Relaxed surfaces of CaCu3Al2 (Cmmm)

Miller indices refer to the conventional cell with roughly a = 5.3 Å, b = 8.9 Å, c = 4.1 Å. A slab's termination, or an adsorbate's site, needn't be the most stable one. Unless it was free, the lattice is the bulk crystal's, which may come from another functional.

A (110) slab (4 Al, 2 Ca and 6 Cu atoms), relaxed in r2SCAN with the first 6 atoms held:
12
Lattice="4.0994 0 0 0 5.1834 0 0 0 22.5677" pbc="T T F"
Cu 0 0.026 6.546
Al 2.05 3.877 6.89
Cu 2.05 1.255 7.112
Cu 0 2.594 7.563
Ca 0 0 9.274
Al 2.05 2.592 9.274
Cu 0 2.584 10.807
Al 2.05 1.296 11.548
Cu 2.05 3.862 11.503
Cu 0 5.136 12.244
Al 2.05 5.064 13.731
Ca 0 2.538 13.812

A (110) slab with H added as an adsorbate (8 Al, 4 Ca, 12 Cu and 1 H atoms), relaxed in r2SCAN with the first 12 atoms held:
25
Lattice="4.0994 5.1834 0 -4.0994 5.1834 0 0 0 22.5677" pbc="T T F"
Cu 0 0.026 6.546
Cu 0 5.209 6.546
Al -2.05 3.877 6.89
Al 2.05 3.877 6.89
Cu -2.05 6.439 7.112
Cu 2.05 6.439 7.112
Cu 0 2.594 7.563
Cu 0 7.777 7.563
Ca 0 0 9.274
Al -2.05 2.592 9.274
Al 2.05 2.592 9.274
Ca 0 5.183 9.274
Cu 0.002 2.556 10.847
Cu -0.002 7.74 10.847
Cu 2.05 3.826 11.521
Cu -2.05 3.879 11.461
Al -2.05 6.451 11.538
Al 2.05 6.457 11.559
Cu -0.011 5.131 12.286
Cu 0.011 10.314 12.286
Al 2.05 4.986 13.733
Ca -0.061 2.527 13.846
Al -2.05 5.048 13.753
Ca 0.061 7.71 13.846
H -2.05 3.633 14.733

A (110) slab with H added as an adsorbate (8 Al, 4 Ca, 12 Cu and 1 H atoms), relaxed in r2SCAN with the first 12 atoms held:
25
Lattice="4.0994 5.1834 0 -4.0994 5.1834 0 0 0 22.5677" pbc="T T F"
Cu 0 0.026 6.546
Cu 0 5.209 6.546
Al -2.05 3.877 6.89
Al 2.05 3.877 6.89
Cu -2.05 6.439 7.112
Cu 2.05 6.439 7.112
Cu 0 2.594 7.563
Cu 0 7.777 7.563
Ca 0 0 9.274
Al -2.05 2.592 9.274
Al 2.05 2.592 9.274
Ca 0 5.183 9.274
Cu 0.001 2.592 10.829
Cu -0.002 7.774 10.82
Cu -2.056 3.861 11.502
Cu 2.055 3.862 11.516
Al -2.051 6.471 11.547
Al 2.049 6.474 11.555
Cu -0.007 5.113 12.188
Cu -0.003 10.317 12.224
Ca -0.001 2.506 13.838
Al -1.981 5.07 13.763
Al 1.98 5.069 13.756
Ca 0.002 7.763 13.819
H -3.953 5.131 13.895

A (110) slab with N added as an adsorbate (8 Al, 4 Ca, 12 Cu and 1 N atoms), relaxed in r2SCAN with the first 12 atoms held:
25
Lattice="4.0994 5.1834 0 -4.0994 5.1834 0 0 0 22.5677" pbc="T T F"
Cu 0 0.026 6.546
Cu 0 5.209 6.546
Al -2.05 3.877 6.89
Al 2.05 3.877 6.89
Cu -2.05 6.439 7.112
Cu 2.05 6.439 7.112
Cu 0 2.594 7.563
Cu 0 7.777 7.563
Ca 0 0 9.274
Al -2.05 2.592 9.274
Al 2.05 2.592 9.274
Ca 0 5.183 9.274
Cu 0 7.778 10.833
Cu 0 2.541 10.851
Cu -2.021 3.822 11.574
Cu 2.021 3.821 11.574
Al -2.021 6.454 11.563
Al 2.021 6.454 11.563
Cu 0 10.294 12.037
Cu 0 5.072 12.369
Ca -0.001 2.399 13.844
Al -2.262 5.029 13.816
Al 2.256 5.029 13.814
Ca -0.001 7.769 13.827
N -0.003 10.26 14.171

A (110) slab with N added as an adsorbate (8 Al, 4 Ca, 12 Cu and 1 N atoms), relaxed in r2SCAN with the first 12 atoms held:
25
Lattice="4.0994 5.1834 0 -4.0994 5.1834 0 0 0 22.5677" pbc="T T F"
Cu 0 0.026 6.546
Cu 0 5.209 6.546
Al -2.05 3.877 6.89
Al 2.05 3.877 6.89
Cu -2.05 6.439 7.112
Cu 2.05 6.439 7.112
Cu 0 2.594 7.563
Cu 0 7.777 7.563
Ca 0 0 9.274
Al -2.05 2.592 9.274
Al 2.05 2.592 9.274
Ca 0 5.183 9.274
Cu 0.003 2.569 10.814
Cu -0.004 7.753 10.815
Cu -2.05 3.891 11.372
Cu 2.049 3.911 11.477
Al -2.051 6.507 11.573
Al 2.049 6.505 11.734
Cu -0.048 5.02 12.197
Cu 0.047 10.202 12.197
N 2.049 6.704 13.64
Al -2.051 5.093 13.723
Al 2.051 4.889 13.812
Ca -0.044 2.472 13.916
Ca 0.042 7.653 13.916

A (110) slab (8 Al, 4 Ca and 12 Cu atoms), relaxed in HSE06+D4 with the first 12 atoms held:
24
Lattice="4.0994 5.1834 0 -4.0994 5.1834 0 0 0 22.5677" pbc="T T F"
Cu 0 0.026 6.546
Cu 0 5.209 6.546
Al -2.05 3.877 6.89
Al 2.05 3.877 6.89
Cu -2.05 6.439 7.112
Cu 2.05 6.439 7.112
Cu 0 2.594 7.563
Cu 0 7.777 7.563
Ca 0 0 9.274
Al -2.05 2.592 9.274
Al 2.05 2.592 9.274
Ca 0 5.183 9.274
Cu 0 2.587 10.778
Cu 0 7.771 10.778
Cu -2.05 3.904 11.483
Cu 2.05 3.904 11.483
Al -2.05 6.51 11.55
Al 2.05 6.51 11.55
Cu 0 0.011 12.233
Cu 0 5.194 12.233
Al -2.05 5.105 13.73
Al 2.05 5.105 13.73
Ca 0 2.592 13.813
Ca 0 7.775 13.813

A (110) slab with H added as an adsorbate (8 Al, 4 Ca, 12 Cu and 1 H atoms), relaxed in HSE06+D4 with the first 12 atoms held:
25
Lattice="4.0994 5.1834 0 -4.0994 5.1834 0 0 0 22.5677" pbc="T T F"
Cu 0 0.026 6.546
Cu 0 5.209 6.546
Al -2.05 3.877 6.89
Al 2.05 3.877 6.89
Cu -2.05 6.439 7.112
Cu 2.05 6.439 7.112
Cu 0 2.594 7.563
Cu 0 7.777 7.563
Ca 0 0 9.274
Al -2.05 2.592 9.274
Al 2.05 2.592 9.274
Ca 0 5.183 9.274
Cu -0.002 2.554 10.822
Cu 0.002 7.738 10.822
Cu -2.05 3.916 11.447
Cu 2.05 3.859 11.517
Al -2.05 6.482 11.512
Al 2.05 6.485 11.564
Cu 0.01 0.02 12.269
Cu -0.01 5.204 12.269
Al 2.05 5.042 13.73
Al -2.05 5.1 13.752
Ca -0.054 2.584 13.859
Ca 0.054 7.768 13.859
H -2.05 3.639 14.686

A (110) slab with H added as an adsorbate (8 Al, 4 Ca, 12 Cu and 1 H atoms), relaxed in HSE06+D4 with the first 12 atoms held:
25
Lattice="4.0994 5.1834 0 -4.0994 5.1834 0 0 0 22.5677" pbc="T T F"
Cu 0 0.026 6.546
Cu 0 5.209 6.546
Al -2.05 3.877 6.89
Al 2.05 3.877 6.89
Cu -2.05 6.439 7.112
Cu 2.05 6.439 7.112
Cu 0 2.594 7.563
Cu 0 7.777 7.563
Ca 0 0 9.274
Al -2.05 2.592 9.274
Al 2.05 2.592 9.274
Ca 0 5.183 9.274
Cu -0.008 2.606 10.799
Cu 0.008 7.79 10.8
Cu -2.05 3.902 11.503
Cu 2.05 3.878 11.522
Al -2.05 6.485 11.502
Al 2.05 6.491 11.558
Cu -0.007 5.164 12.259
Cu 0.007 10.348 12.26
Al 2.049 5.137 13.745
Al -2.049 5.112 13.78
Ca 0.075 2.552 13.853
Ca -0.077 7.735 13.853
H -2.051 6.576 14.712

A (110) slab with N added as an adsorbate (8 Al, 4 Ca, 12 Cu and 1 N atoms), relaxed in HSE06+D4 with the first 12 atoms held:
25
Lattice="4.0994 5.1834 0 -4.0994 5.1834 0 0 0 22.5677" pbc="T T F"
Cu 0 0.026 6.546
Cu 0 5.209 6.546
Al -2.05 3.877 6.89
Al 2.05 3.877 6.89
Cu -2.05 6.439 7.112
Cu 2.05 6.439 7.112
Cu 0 2.594 7.563
Cu 0 7.777 7.563
Ca 0 0 9.274
Al -2.05 2.592 9.274
Al 2.05 2.592 9.274
Ca 0 5.183 9.274
Cu 0 2.529 10.822
Cu 0 7.781 10.816
Cu -2.007 3.848 11.552
Cu 2.007 3.848 11.552
Al -2.007 6.471 11.555
Al 2.007 6.471 11.555
Cu 0 10.334 12.035
Cu 0 5.119 12.381
Ca 0.002 2.417 13.846
Al -2.264 5.063 13.818
Al 2.263 5.065 13.818
Ca -0.001 7.808 13.852
N 0 10.266 14.173

A (110) slab with N added as an adsorbate (8 Al, 4 Ca, 12 Cu and 1 N atoms), relaxed in HSE06+D4 with the first 12 atoms held:
25
Lattice="4.0994 5.1834 0 -4.0994 5.1834 0 0 0 22.5677" pbc="T T F"
Cu 0 0.026 6.546
Cu 0 5.209 6.546
Al -2.05 3.877 6.89
Al 2.05 3.877 6.89
Cu -2.05 6.439 7.112
Cu 2.05 6.439 7.112
Cu 0 2.594 7.563
Cu 0 7.777 7.563
Ca 0 0 9.274
Al -2.05 2.592 9.274
Al 2.05 2.592 9.274
Ca 0 5.183 9.274
Cu 0.002 2.581 10.784
Cu -0.003 7.764 10.785
Cu -2.05 3.936 11.377
Cu 2.049 3.963 11.451
Al -2.051 6.574 11.594
Al 2.049 6.534 11.704
Cu -0.043 5.108 12.18
Cu 0.043 10.29 12.179
N 2.049 6.77 13.591
Al -2.051 5.201 13.742
Al 2.051 4.965 13.816
Ca -0.065 2.568 13.903
Ca 0.063 7.75 13.903
